Relaxed structures from a DFT study of one Mo atom on free-standing graphene with a single C vacancy whose 3 rim atoms are replaced by N

They can include metastable forms and reference structures, such as a clean host or a free molecule. Learned potentials proposed many of the starting structures, and made any amorphous part.

A slab (C68MoN3, net moment 3 μB), relaxed in r2SCAN+rVV10:
72
Lattice="14.7285 0 0 -7.3642 12.7552 0 0 0 14" pbc="T T F"
C 7.363 0.004 6.123
C 7.363 1.42 6.144
C 7.363 4.252 6.146
C -2.458 5.67 6.135
C 2.456 5.67 6.134
C 4.91 5.668 6.137
C 9.816 5.668 6.138
C -1.231 6.38 6.114
C 1.228 6.38 6.113
C 3.683 6.376 6.118
C 11.043 6.376 6.12
C -3.683 7.793 6.123
C -1.229 7.795 6.081
C 1.227 7.795 6.08
C 3.681 7.793 6.12
C -2.455 8.501 6.104
C -0.001 8.504 6.072
C 2.453 8.501 6.101
C -2.451 9.919 6.14
C -0.001 9.922 6.077
C 2.449 9.919 6.136
C -1.226 10.631 6.106
C 1.223 10.631 6.103
C -1.226 12.048 6.13
C 1.224 12.049 6.128
C 4.916 0.003 6.204
C 9.81 0.003 6.199
C 4.899 1.418 6.225
C 9.826 1.418 6.222
C 6.131 2.127 6.167
C 8.595 2.127 6.165
C 3.676 3.536 6.227
C 6.135 3.543 6.16
C 8.591 3.543 6.159
C 11.049 3.536 6.225
C 4.907 4.248 6.165
C 9.819 4.248 6.164
C 2.459 4.258 6.21
C 12.266 4.258 6.21
C -0.001 5.675 6.154
C 7.363 5.67 6.15
C 6.139 6.381 6.152
C 8.587 6.381 6.153
C 6.14 7.803 6.204
C 8.586 7.803 6.205
C 4.907 8.496 6.186
C 9.819 8.496 6.189
C 3.661 2.115 6.308
C 11.064 2.115 6.305
C -1.233 3.564 6.32
C 1.23 3.564 6.32
C -0.001 4.272 6.275
C 7.363 8.526 6.283
C -4.895 9.908 6.298
C 4.893 9.908 6.293
C -3.667 10.62 6.257
C 3.664 10.62 6.251
C -3.664 12.04 6.308
C 3.662 12.04 6.302
C 2.426 1.401 6.492
C 12.3 1.401 6.488
C -1.22 2.178 6.542
C 1.217 2.178 6.543
C 7.363 9.953 6.47
C -6.089 10.611 6.524
C 6.086 10.611 6.519
C -4.87 12.721 6.536
C 4.868 12.721 6.529
N -0.001 1.602 6.868
N -5.977 11.952 6.86
N 5.975 11.952 6.852
Mo 7.361 12.748 7.928

A slab (C68MoN3, net moment 3 μB), relaxed in r2SCAN+rVV10:
72
Lattice="14.7285 0 0 -7.3642 12.7552 0 0 0 14" pbc="T T F"
C 4.948 1.407 5.845
C 7.374 1.414 5.801
C 6.159 2.128 5.817
C -1.198 10.607 5.836
C -1.195 12.029 5.789
C -2.406 12.745 5.824
C 0.017 12.747 5.79
C 8.586 2.132 5.88
C 6.153 3.55 5.88
C 8.592 3.55 5.939
C 4.926 4.255 5.946
C 7.373 4.265 5.921
C -2.418 9.892 5.895
C 0.02 9.895 5.876
C -3.633 10.605 5.948
C 1.24 10.613 5.884
C -3.612 12.019 5.929
C 1.232 12.031 5.851
C 2.44 12.752 5.95
C 9.793 1.413 5.97
C 3.729 2.107 5.975
C 3.706 3.529 6.003
C 9.82 4.256 6.045
C 4.929 5.676 5.998
C 7.374 5.687 5.99
C 9.822 5.681 6.04
C 3.697 6.371 6.036
C 6.155 6.401 6.016
C 8.598 6.401 6.026
C -3.665 7.787 6.006
C -1.205 7.763 5.998
C 1.243 7.763 6.01
C 3.701 7.796 6.039
C -4.888 8.506 6.033
C -2.429 8.478 5.96
C 0.018 8.475 5.959
C 2.468 8.485 6.001
C -4.868 9.921 6.049
C 2.464 9.905 5.965
C 3.677 10.626 6.047
C 2.469 4.218 6.111
C 2.472 5.644 6.079
C -2.446 5.653 6.123
C -1.21 6.344 6.107
C 1.239 6.342 6.091
C -3.672 6.371 6.052
C 6.161 7.83 6.082
C 8.6 7.825 6.067
C 4.93 8.526 6.079
C 7.381 8.565 6.125
C 4.923 9.949 6.124
C 3.651 12.038 6.072
C -4.808 12.702 6.136
C 2.531 1.386 6.156
C 10.995 2.116 6.175
C 11.027 3.543 6.176
C 12.272 4.24 6.248
C 0.011 5.621 6.176
C 7.388 10.006 6.229
C -6.061 10.675 6.217
C 1.256 3.478 6.298
C 0.001 4.198 6.346
C 6.13 10.708 6.254
C 4.842 12.749 6.294
C 12.163 1.397 6.421
C 1.324 2.068 6.41
C -1.247 3.534 6.449
N -5.969 12.022 6.354
N 6.057 12.083 6.414
C 13.338 2.132 6.845
Mo 0.035 0.709 7.226
N -0.886 1.867 8.211
